Relaxed surfaces of TiRhY (P4/nmm)

Miller indices refer to the conventional cell with roughly a = 4.3 Å, c = 6.6 Å. A slab's termination, or an adsorbate's site, needn't be the most stable one. Unless it was free, the lattice is the bulk crystal's, which may come from another functional.

A (001) slab (4 Rh, 4 Ti and 4 Y atoms), relaxed in r2SCAN:
12
Lattice="4.37 0 0 0 4.37 0 0 0 26.5799" pbc="T T F"
Y 3.277 3.277 7.692
Rh 1.092 1.092 8.712
Ti 3.277 1.092 9.989
Ti 1.092 3.277 9.989
Rh 3.277 3.277 11.272
Y 1.092 1.092 12.358
Y 3.277 3.277 14.222
Rh 1.092 1.092 15.308
Ti 3.277 1.092 16.591
Ti 1.092 3.277 16.591
Rh 3.277 3.277 17.868
Y 1.092 1.092 18.888

A (001) slab with Y2 beyond the crystal's formula (8 Rh, 8 Ti and 10 Y atoms), relaxed in r2SCAN:
26
Lattice="4.37 0 0 0 8.7399 0 0 0 30.2634" pbc="T T F"
Y 1.092 3.276 7.844
Y 3.277 0.908 9.515
Y 3.277 5.644 9.518
Rh 1.092 3.277 10.5
Rh 1.092 7.648 10.592
Ti 3.277 3.274 11.749
Ti 1.092 1.081 11.83
Ti 1.092 5.473 11.833
Ti 3.277 7.65 11.919
Rh 3.277 1.118 13.122
Rh 3.277 5.436 13.109
Y 1.092 3.27 14.189
Y 1.092 7.653 14.243
Y 3.277 5.457 16.02
Y 3.277 1.1 16.075
Rh 1.092 3.252 17.142
Rh 1.092 7.674 17.154
Ti 1.092 5.46 18.344
Ti 3.277 3.289 18.433
Ti 3.277 7.637 18.431
Ti 1.092 1.096 18.514
Rh 3.277 5.462 19.672
Rh 3.277 1.093 19.763
Y 1.092 3.462 20.749
Y 1.092 7.466 20.745
Y 3.277 1.094 22.42

A (001) slab with Y2 beyond the crystal's formula (4 Rh, 4 Ti and 6 Y atoms), relaxed in r2SCAN:
14
Lattice="4.37 0 0 0 4.37 0 0 0 30.2634" pbc="T T F"
Y 1.092 1.092 7.764
Y 3.277 3.277 9.538
Rh 1.092 1.092 10.549
Ti 3.277 1.092 11.841
Ti 1.092 3.277 11.841
Rh 3.277 3.277 13.121
Y 1.092 1.092 14.217
Y 3.277 3.277 16.047
Rh 1.092 1.092 17.142
Ti 3.277 1.092 18.422
Ti 1.092 3.277 18.422
Rh 3.277 3.277 19.715
Y 1.092 1.092 20.726
Y 3.277 3.277 22.499
